Relaxed structures from a DFT study of Ti on Cu's site at the intrinsic stacking fault on (111) in Cu (Fm-3m)

They can include metastable forms and reference structures, such as a clean host or a free molecule. Learned potentials proposed many of the starting structures, and made any amorphous part.

A guest at one site (Cu131Ti), relaxed in r2SCAN:
132
Lattice="7.5852 -4.3793 0 0 8.7586 0 0 0 22.7193" pbc="T T T"
Cu 5.057 -2.92 2.054
Cu 1.264 -0.731 2.054
Cu 3.79 -0.728 2.05
Cu 6.322 -0.73 2.054
Cu -0.001 1.46 2.054
Cu 2.529 1.46 2.054
Cu 5.056 1.459 2.054
Cu 1.264 3.647 2.05
Cu 3.792 3.649 2.054
Cu 6.323 3.651 2.05
Cu 0 5.84 2.054
Cu 2.529 5.84 2.054
Cu 6.32 -3.649 4.114
Cu 5.05 -1.456 4.108
Cu 7.584 -1.459 4.114
Cu 1.264 0.73 4.107
Cu 3.794 0.731 4.114
Cu 6.321 0.73 4.117
Cu 2.53 2.92 4.114
Cu 5.063 2.923 4.108
Cu 1.264 5.101 4.108
Cu 3.793 5.109 4.117
Cu 0 7.297 4.114
Cu 2.528 7.297 4.114
Cu 3.787 -2.187 6.181
Cu 6.307 -2.181 6.161
Cu 0 0 6.166
Cu 2.529 0 6.166
Cu 5.052 0.003 6.181
Cu 1.264 2.19 6.166
Cu 3.807 2.198 6.161
Cu 6.326 2.193 6.181
Cu 0 4.373 6.181
Cu 2.528 4.373 6.181
Cu 5.062 4.382 6.181
Cu 1.264 6.553 6.161
Cu 5.045 -2.908 8.239
Cu 7.566 -2.908 8.209
Cu 6.305 -0.725 8.239
Cu 2.548 1.471 8.209
Cu 5.069 1.471 8.239
Cu 3.808 3.654 8.239
Cu 0.004 5.823 8.239
Cu 2.524 5.823 8.239
Cu 1.264 8.007 8.209
Cu 3.775 -0.72 8.254
Cu 1.264 3.629 8.254
Cu 6.339 3.66 8.254
Cu 5.047 -1.454 10.319
Cu 7.554 -1.434 10.318
Ti 1.264 0.73 10.326
Cu 3.83 0.744 10.318
Cu 6.321 0.73 10.317
Cu 2.559 2.945 10.318
Cu 5.066 2.925 10.319
Cu 7.579 2.88 10.318
Cu 1.264 5.098 10.319
Cu 3.793 5.109 10.317
Cu 6.284 5.123 10.318
Cu 2.535 7.259 10.318
Cu 5.045 -2.91 12.402
Cu 7.562 -2.906 12.432
Cu 3.775 -0.72 12.392
Cu 6.307 -0.724 12.402
Cu 2.551 1.473 12.432
Cu 5.069 1.469 12.402
Cu 1.264 3.629 12.392
Cu 3.807 3.655 12.402
Cu 6.339 3.66 12.392
Cu 0.002 5.824 12.402
Cu 2.526 5.824 12.402
Cu 1.264 8.002 12.432
Cu 5.056 -1.459 14.464
Cu 7.583 -1.451 14.481
Cu 1.264 0.73 14.474
Cu 3.801 0.727 14.481
Cu 6.321 0.73 14.467
Cu 2.53 2.928 14.481
Cu 5.058 2.92 14.464
Cu 7.579 2.914 14.481
Cu 1.264 5.108 14.464
Cu 3.793 5.109 14.467
Cu 6.313 5.107 14.481
Cu 2.535 7.293 14.481
Cu 3.797 -2.192 16.533
Cu 6.322 -2.19 16.532
Cu 0 0 16.532
Cu 2.529 0 16.532
Cu 5.061 -0.003 16.533
Cu 1.264 2.19 16.532
Cu 3.792 2.189 16.532
Cu 6.316 2.188 16.533
Cu 0.001 4.384 16.533
Cu 2.528 4.384 16.533
Cu 5.053 4.376 16.533
Cu 1.264 6.57 16.532
Cu 5.058 -2.921 18.593
Cu 1.264 -0.73 18.592
Cu 3.792 -0.73 18.59
Cu 6.323 -0.73 18.593
Cu -0.001 1.46 18.592
Cu 2.529 1.46 18.592
Cu 5.055 1.458 18.593
Cu 1.264 3.649 18.59
Cu 3.79 3.649 18.593
Cu 6.321 3.65 18.59
Cu -0.001 5.841 18.593
Cu 2.529 5.841 18.593
Cu 1.264 0.73 20.649
Cu 2.529 -1.459 20.653
Cu 5.057 -1.46 20.652
Cu 3.792 0.728 20.653
Cu 6.321 0.73 20.651
Cu 0.001 2.92 20.653
Cu 2.527 2.92 20.653
Cu 5.057 2.92 20.652
Cu 7.584 2.921 20.653
Cu 1.264 5.109 20.652
Cu 3.793 5.109 20.651
Cu 6.321 5.108 20.653
Cu 3.792 -2.19 22.713
Cu 6.322 -2.19 22.71
Cu 0.002 0.001 22.712
Cu 2.527 0.001 22.712
Cu 5.057 0 22.713
Cu 1.264 2.188 22.712
Cu 3.792 2.189 22.71
Cu 6.321 2.189 22.713
Cu 0 4.379 22.713
Cu 2.529 4.379 22.713
Cu 5.056 4.38 22.713
Cu 1.264 6.57 22.71

A guest at one site (Cu131Ti), relaxed in r2SCAN:
132
Lattice="7.5852 -4.3793 0 0 8.7586 0 0 0 22.7193" pbc="T T T"
Cu 6.314 -0.726 2.043
Cu 2.528 1.46 2.045
Cu 6.328 3.653 2.043
Cu 2.528 5.831 2.043
Cu 5.057 -2.92 2.05
Cu 7.584 -2.919 2.051
Cu 3.792 -0.731 2.051
Cu 5.058 1.46 2.051
Cu 1.263 3.65 2.051
Cu 3.794 3.65 2.051
Cu 0 5.839 2.05
Cu 1.264 8.027 2.051
Cu 6.325 -3.647 4.116
Cu 5.053 -1.458 4.116
Cu 7.571 -1.452 4.096
Cu 1.264 0.73 4.104
Cu 3.792 0.73 4.104
Cu 6.317 0.733 4.116
Cu 2.528 2.919 4.104
Cu 5.071 2.928 4.096
Cu 1.264 5.105 4.116
Cu 3.793 5.105 4.116
Cu 0.004 7.301 4.116
Cu 2.528 7.283 4.096
Cu 2.528 -0.023 6.149
Cu 1.244 2.201 6.149
Cu 3.813 2.201 6.149
Cu 6.311 -2.182 6.177
Cu 0.012 0.007 6.185
Cu 5.045 0.007 6.185
Cu 7.573 0.004 6.177
Cu 6.331 2.198 6.177
Cu 2.528 4.366 6.185
Cu 5.069 4.384 6.177
Cu 1.266 6.557 6.177
Cu 3.79 6.557 6.177
Cu 5.057 -2.92 8.248
Cu 0 5.839 8.248
Cu 7.548 -2.919 8.251
Cu 3.811 -0.762 8.251
Cu 6.321 -0.73 8.251
Ti 2.528 1.46 8.261
Cu 5.094 1.46 8.251
Cu 6.321 3.649 8.251
Cu 1.245 3.681 8.251
Cu 3.811 3.681 8.251
Cu 2.528 5.839 8.251
Cu 1.246 7.997 8.251
Cu 5.068 -1.465 10.327
Cu 2.528 -1.445 10.325
Cu 6.331 0.723 10.327
Cu 0.013 2.912 10.325
Cu 5.044 2.912 10.325
Cu 7.574 2.914 10.327
Cu 1.265 5.121 10.327
Cu 3.792 5.121 10.327
Cu 6.311 5.103 10.327
Cu 1.239 0.715 10.358
Cu 3.818 0.715 10.358
Cu 2.528 2.949 10.358
Cu 5.057 -2.92 12.4
Cu 7.577 -2.915 12.415
Cu 3.793 -0.739 12.415
Cu 6.318 -0.728 12.397
Cu 2.528 1.46 12.402
Cu 5.065 1.464 12.415
Cu 1.256 3.654 12.415
Cu 3.8 3.654 12.415
Cu 6.324 3.651 12.397
Cu 0 5.839 12.4
Cu 2.528 5.835 12.397
Cu 1.264 8.02 12.415
Cu 5.059 -1.462 14.471
Cu 7.582 -1.458 14.471
Cu 1.265 0.73 14.467
Cu 3.792 0.73 14.467
Cu 6.324 0.729 14.471
Cu 2.528 2.919 14.467
Cu 5.06 2.921 14.471
Cu 7.583 2.917 14.471
Cu 1.263 5.113 14.471
Cu 3.793 5.113 14.471
Cu 6.318 5.108 14.471
Cu 2.528 7.295 14.471
Cu 3.793 -2.188 16.531
Cu 6.322 -2.191 16.531
Cu 0 0 16.526
Cu 2.528 0 16.527
Cu 5.057 0 16.526
Cu 1.264 2.19 16.527
Cu 3.793 2.19 16.527
Cu 6.32 2.188 16.531
Cu 0.002 4.379 16.531
Cu 2.528 4.379 16.526
Cu 5.055 4.379 16.531
Cu 1.264 6.57 16.531
Cu 5.057 -2.92 18.589
Cu 1.263 -0.729 18.589
Cu 3.793 -0.729 18.589
Cu 6.321 -0.73 18.589
Cu 0.001 1.459 18.589
Cu 2.528 1.46 18.583
Cu 5.056 1.459 18.589
Cu 1.266 3.649 18.589
Cu 3.791 3.649 18.589
Cu 6.321 3.65 18.589
Cu 0 5.839 18.589
Cu 2.528 5.839 18.589
Cu 6.321 -3.65 20.649
Cu 2.528 -1.459 20.646
Cu 5.057 -1.46 20.649
Cu 1.267 0.731 20.647
Cu 3.79 0.731 20.647
Cu 6.321 0.73 20.649
Cu 0.001 2.919 20.646
Cu 2.528 2.917 20.647
Cu 5.056 2.919 20.646
Cu 1.264 5.11 20.649
Cu 3.793 5.11 20.649
Cu 0 7.299 20.649
Cu 3.792 -2.189 22.708
Cu 6.322 -2.19 22.708
Cu 0.003 0.002 22.704
Cu 2.528 -0.001 22.709
Cu 5.054 0.002 22.704
Cu 1.263 2.19 22.709
Cu 3.793 2.19 22.709
Cu 6.32 2.189 22.708
Cu 0.001 4.379 22.708
Cu 2.528 4.376 22.704
Cu 5.056 4.379 22.708
Cu 1.264 6.57 22.708

A guest at one site (Cu131Ti), relaxed in r2SCAN:
132
Lattice="7.5852 -4.3793 0 0 8.7586 0 0 0 22.7193" pbc="T T T"
Cu 5.042 -2.911 2.031
Cu 1.264 -0.73 2.039
Cu 0 1.46 2.039
Cu 2.543 1.468 2.031
Cu 6.321 3.65 2.039
Cu 0 5.822 2.031
Cu 3.789 -0.727 2.051
Cu 6.32 -0.735 2.051
Cu 5.061 1.462 2.051
Cu 1.265 3.645 2.051
Cu 3.796 3.652 2.051
Cu 2.524 5.841 2.051
Cu 6.3 -3.637 4.082
Cu 2.516 -1.453 4.121
Cu 5.045 -1.455 4.113
Cu 1.286 0.742 4.082
Cu 3.803 0.738 4.113
Cu 6.323 0.717 4.113
Cu 0 2.906 4.121
Cu 2.54 2.924 4.113
Cu 5.069 2.927 4.121
Cu 1.262 5.096 4.113
Cu 3.783 5.117 4.113
Cu 0 7.274 4.082
Cu 3.792 -2.189 6.187
Cu 6.302 -2.158 6.188
Ti 0 0 6.188
Cu 2.565 0 6.188
Cu 5.057 0 6.187
Cu 1.283 2.221 6.188
Cu 3.793 2.19 6.187
Cu 6.303 2.158 6.188
Cu 0 4.379 6.187
Cu 2.528 4.379 6.187
Cu 5.02 4.38 6.188
Cu 1.282 6.537 6.188
Cu 5.068 -2.926 8.254
Cu 1.286 -0.742 8.291
Cu 3.803 -0.738 8.261
Cu 6.323 -0.717 8.261
Cu 0 1.485 8.291
Cu 2.517 1.453 8.254
Cu 5.045 1.455 8.261
Cu 3.783 3.641 8.261
Cu 6.299 3.637 8.291
Cu 1.262 3.662 8.261
Cu 2.54 5.834 8.261
Cu 0 5.853 8.254
Cu 6.322 -3.65 10.337
Cu 2.543 -1.468 10.346
Cu 5.061 -1.461 10.326
Cu 1.264 0.73 10.337
Cu 3.789 0.726 10.326
Cu 6.32 0.735 10.326
Cu 0 2.936 10.346
Cu 2.524 2.918 10.326
Cu 5.042 2.911 10.346
Cu 1.265 5.114 10.326
Cu 3.796 5.106 10.326
Cu 0 7.299 10.337
Cu 5.054 -2.918 12.401
Cu 1.265 -0.731 12.403
Cu 3.796 -0.728 12.404
Cu 6.318 -0.728 12.404
Cu 0 1.461 12.403
Cu 2.531 1.461 12.401
Cu 5.057 1.456 12.404
Cu 6.32 3.649 12.403
Cu 1.268 3.652 12.404
Cu 3.789 3.651 12.404
Cu 0 5.836 12.401
Cu 2.528 5.835 12.404
Cu 6.32 -3.649 14.464
Cu 2.528 -1.46 14.463
Cu 5.058 -1.46 14.468
Cu 1.265 0.73 14.464
Cu 3.792 0.729 14.468
Cu 6.321 0.731 14.468
Cu 0 2.92 14.463
Cu 2.527 2.919 14.468
Cu 5.057 2.919 14.463
Cu 1.265 5.11 14.468
Cu 3.794 5.108 14.468
Cu 0 7.298 14.464
Cu 3.793 -2.19 16.525
Cu 6.322 -2.189 16.525
Cu 0 0 16.52
Cu 2.528 -0.001 16.525
Cu 5.057 0 16.525
Cu 1.263 2.19 16.525
Cu 3.793 2.19 16.525
Cu 6.32 2.191 16.525
Cu 0 4.379 16.525
Cu 2.528 4.379 16.525
Cu 5.057 4.378 16.525
Cu 1.265 6.57 16.525
Cu 5.057 -2.92 18.582
Cu 1.262 -0.728 18.583
Cu 3.793 -0.73 18.585
Cu 6.321 -0.73 18.585
Cu 0 1.457 18.583
Cu 2.528 1.459 18.582
Cu 5.057 1.459 18.585
Cu 1.264 3.65 18.585
Cu 3.792 3.649 18.585
Cu 6.323 3.651 18.583
Cu 0 5.84 18.582
Cu 2.529 5.839 18.585
Cu 6.32 -3.649 20.645
Cu 2.526 -1.458 20.64
Cu 5.057 -1.46 20.644
Cu 1.265 0.73 20.645
Cu 3.792 0.73 20.644
Cu 6.321 0.731 20.644
Cu 0 2.916 20.64
Cu 2.528 2.919 20.644
Cu 5.06 2.921 20.64
Cu 1.264 5.11 20.644
Cu 3.794 5.109 20.644
Cu 0 7.298 20.645
Cu 3.786 -2.186 22.697
Cu 6.32 -2.189 22.705
Cu 0 0 22.7
Cu 2.529 0.001 22.705
Cu 5.057 0 22.705
Cu 1.265 2.19 22.705
Cu 3.8 2.194 22.697
Cu 6.321 2.188 22.705
Cu 0 4.371 22.697
Cu 2.528 4.379 22.705
Cu 5.056 4.38 22.705
Cu 1.264 6.568 22.705

A guest at one site (Cu131Ti), relaxed in r2SCAN:
132
Lattice="7.5852 -4.3793 0 0 8.7586 0 0 0 22.7193" pbc="T T T"
Cu 5.057 -2.92 2.059
Cu 7.549 -2.919 2.059
Cu 3.811 -0.761 2.059
Cu 6.321 -0.73 2.059
Ti 2.528 1.46 2.06
Cu 5.093 1.46 2.059
Cu 6.321 3.649 2.059
Cu 1.246 3.681 2.059
Cu 3.811 3.681 2.059
Cu 0 5.839 2.059
Cu 2.528 5.839 2.059
Cu 1.246 7.997 2.059
Cu 5.069 -1.464 4.133
Cu 2.528 -1.446 4.126
Cu 6.331 0.722 4.133
Cu 0.012 2.913 4.126
Cu 5.045 2.913 4.126
Cu 7.573 2.915 4.133
Cu 1.266 5.122 4.133
Cu 3.791 5.122 4.133
Cu 6.311 5.101 4.133
Cu 1.243 0.718 4.164
Cu 3.814 0.718 4.164
Cu 2.528 2.944 4.164
Cu 3.793 -2.185 6.195
Cu 6.325 -2.193 6.195
Cu 2.528 0 6.207
Cu 5.072 -0.009 6.215
Cu 1.264 2.19 6.207
Cu 3.792 2.19 6.207
Cu 6.317 2.187 6.195
Cu 0.004 4.378 6.195
Cu 2.528 4.396 6.215
Cu 5.052 4.378 6.195
Cu 7.57 4.371 6.215
Cu 1.263 6.574 6.195
Cu 5.057 -2.92 8.259
Cu 7.584 -2.92 8.259
Cu 3.794 -0.73 8.259
Cu 6.328 -0.734 8.267
Cu 2.528 1.46 8.265
Cu 5.058 1.459 8.259
Cu 6.314 3.645 8.267
Cu 1.264 3.651 8.259
Cu 3.792 3.651 8.259
Cu 0 5.839 8.259
Cu 2.528 5.847 8.267
Cu 1.263 8.028 8.259
Cu 6.322 -3.649 10.323
Cu 2.528 -1.456 10.328
Cu 5.056 -1.459 10.323
Cu 1.263 0.729 10.323
Cu 3.794 0.729 10.323
Cu 6.32 0.73 10.323
Cu 0.003 2.918 10.328
Cu 2.528 2.921 10.323
Cu 5.054 2.918 10.328
Cu 1.264 5.108 10.323
Cu 3.792 5.108 10.323
Cu 0.001 7.299 10.323
Cu 5.057 -2.92 12.392
Cu 1.263 -0.729 12.396
Cu 3.794 -0.729 12.396
Cu 6.322 -0.73 12.394
Cu 0 1.458 12.396
Cu 2.528 1.46 12.389
Cu 5.057 1.458 12.396
Cu 6.32 3.649 12.394
Cu 1.266 3.65 12.396
Cu 3.791 3.65 12.396
Cu 0 5.839 12.392
Cu 2.528 5.84 12.394
Cu 6.32 -3.65 14.458
Cu 2.528 -1.459 14.455
Cu 5.057 -1.46 14.458
Cu 1.267 0.731 14.457
Cu 3.79 0.731 14.457
Cu 6.322 0.73 14.458
Cu 0.001 2.919 14.455
Cu 2.528 2.917 14.457
Cu 5.056 2.919 14.455
Cu 1.264 5.11 14.458
Cu 3.793 5.11 14.458
Cu -0.001 7.298 14.458
Cu 3.792 -2.189 16.517
Cu 6.322 -2.19 16.517
Cu 0.003 0.001 16.513
Cu 2.528 -0.001 16.518
Cu 5.054 0.001 16.513
Cu 1.264 2.19 16.518
Cu 3.793 2.19 16.518
Cu 6.32 2.189 16.517
Cu 0.001 4.379 16.517
Cu 2.528 4.376 16.513
Cu 5.056 4.379 16.517
Cu 1.264 6.57 16.517
Cu 5.057 -2.92 18.578
Cu 7.584 -2.919 18.578
Cu 3.792 -0.731 18.578
Cu 6.314 -0.726 18.57
Cu 2.528 1.46 18.572
Cu 5.058 1.461 18.578
Cu 1.263 3.65 18.578
Cu 3.794 3.65 18.578
Cu 6.328 3.653 18.57
Cu 0 5.839 18.578
Cu 2.528 5.831 18.57
Cu 1.264 8.027 18.578
Cu 6.325 -3.646 20.643
Cu 5.052 -1.458 20.643
Cu 7.57 -1.451 20.623
Cu 1.264 0.73 20.63
Cu 3.792 0.73 20.63
Cu 6.317 0.733 20.643
Cu 2.528 2.919 20.63
Cu 5.072 2.928 20.623
Cu 1.263 5.104 20.643
Cu 3.793 5.104 20.643
Cu 0.004 7.301 20.643
Cu 2.528 7.282 20.623
Cu 6.311 -2.182 22.704
Cu 0.012 0.007 22.712
Cu 2.528 -0.024 22.674
Cu 5.045 0.007 22.712
Cu 7.573 0.005 22.704
Cu 1.243 2.202 22.674
Cu 3.814 2.202 22.674
Cu 6.331 2.198 22.704
Cu 2.528 4.365 22.712
Cu 5.069 4.384 22.704
Cu 1.266 6.556 22.704
Cu 3.791 6.556 22.704

A guest at one site (Cu131Ti), relaxed in r2SCAN:
132
Lattice="7.5852 -4.3793 0 0 8.7586 0 0 0 22.7193" pbc="T T T"
Cu 5.069 -2.926 2.062
Cu 1.285 -0.742 2.1
Cu 3.803 -0.738 2.069
Cu 6.323 -0.717 2.069
Cu 0 1.484 2.1
Cu 2.516 1.453 2.062
Cu 5.045 1.455 2.069
Cu 3.783 3.641 2.069
Cu 6.3 3.637 2.1
Cu 1.262 3.662 2.069
Cu 2.54 5.835 2.069
Cu 0 5.853 2.062
Cu 6.321 -3.65 4.143
Cu 5.061 -1.462 4.131
Cu 1.264 0.73 4.143
Cu 3.789 0.727 4.131
Cu 6.32 0.735 4.131
Cu 2.524 2.918 4.131
Cu 1.265 5.114 4.131
Cu 3.796 5.106 4.131
Cu 0 7.299 4.143
Cu 2.543 -1.468 4.15
Cu 0 2.937 4.15
Cu 5.042 2.911 4.15
Cu 3.799 -2.194 6.203
Cu 6.321 -2.188 6.195
Cu 0 0 6.201
Cu 2.529 -0.001 6.195
Cu 5.057 0 6.196
Cu 1.264 2.191 6.195
Cu 3.786 2.186 6.203
Cu 6.32 2.189 6.195
Cu 0 4.387 6.203
Cu 2.528 4.379 6.196
Cu 5.056 4.378 6.195
Cu 1.265 6.568 6.195
Cu 5.059 -2.921 8.26
Cu 1.265 -0.73 8.255
Cu 3.792 -0.73 8.256
Cu 6.321 -0.731 8.256
Cu 0 1.461 8.255
Cu 2.526 1.458 8.26
Cu 5.057 1.46 8.256
Cu 1.264 3.648 8.256
Cu 3.793 3.65 8.256
Cu 6.32 3.649 8.255
Cu 0 5.842 8.26
Cu 2.528 5.84 8.256
Cu 6.323 -3.65 10.32
Cu 2.528 -1.46 10.322
Cu 5.057 -1.459 10.319
Cu 1.262 0.729 10.32
Cu 3.793 0.73 10.319
Cu 6.321 0.729 10.319
Cu 0 2.919 10.322
Cu 2.529 2.92 10.319
Cu 5.057 2.92 10.322
Cu 1.265 5.109 10.319
Cu 3.792 5.109 10.319
Cu 0 7.301 10.32
Cu 5.057 -2.92 12.388
Cu 1.262 -0.729 12.389
Cu 3.793 -0.73 12.39
Cu 6.321 -0.729 12.39
Cu 0 1.458 12.389
Cu 2.528 1.46 12.388
Cu 5.057 1.459 12.39
Cu 1.265 3.65 12.39
Cu 3.792 3.65 12.39
Cu 6.323 3.65 12.389
Cu 0 5.84 12.388
Cu 2.529 5.838 12.39
Cu 2.526 -1.458 14.45
Cu 0 2.916 14.45
Cu 5.059 2.921 14.45
Cu 6.32 -3.649 14.455
Cu 5.057 -1.46 14.454
Cu 1.265 0.73 14.455
Cu 3.792 0.73 14.454
Cu 6.321 0.731 14.454
Cu 2.528 2.919 14.454
Cu 1.264 5.11 14.454
Cu 3.793 5.109 14.454
Cu 0 7.298 14.455
Cu 3.786 -2.186 16.506
Cu 6.32 -2.189 16.514
Cu 0 0 16.508
Cu 2.529 0.001 16.514
Cu 5.057 0 16.514
Cu 1.265 2.19 16.514
Cu 3.799 2.194 16.506
Cu 6.321 2.188 16.514
Cu 0 4.371 16.506
Cu 2.528 4.379 16.514
Cu 5.056 4.38 16.514
Cu 1.264 6.568 16.514
Cu 5.042 -2.911 18.559
Cu 1.264 -0.73 18.567
Cu 3.789 -0.727 18.579
Cu 6.32 -0.735 18.579
Cu 0 1.46 18.567
Cu 2.543 1.468 18.559
Cu 5.061 1.462 18.579
Cu 1.265 3.645 18.579
Cu 6.321 3.65 18.567
Cu 3.796 3.652 18.579
Cu 0 5.822 18.559
Cu 2.524 5.841 18.579
Cu 6.3 -3.637 20.61
Cu 2.516 -1.453 20.648
Cu 5.045 -1.455 20.64
Cu 1.285 0.742 20.61
Cu 3.803 0.738 20.64
Cu 6.323 0.717 20.64
Cu 0 2.906 20.648
Cu 2.54 2.924 20.64
Cu 5.069 2.926 20.648
Cu 1.262 5.096 20.64
Cu 3.783 5.117 20.64
Cu 0 7.274 20.61
Cu 3.793 -2.19 22.714
Cu 6.303 -2.158 22.714
Ti 0 0 22.714
Cu 2.565 0 22.714
Cu 5.057 0 22.714
Cu 1.282 2.221 22.714
Cu 3.793 2.19 22.714
Cu 6.303 2.158 22.714
Cu 0 4.379 22.714
Cu 2.528 4.379 22.714
Cu 5.02 4.379 22.714
Cu 1.282 6.538 22.714
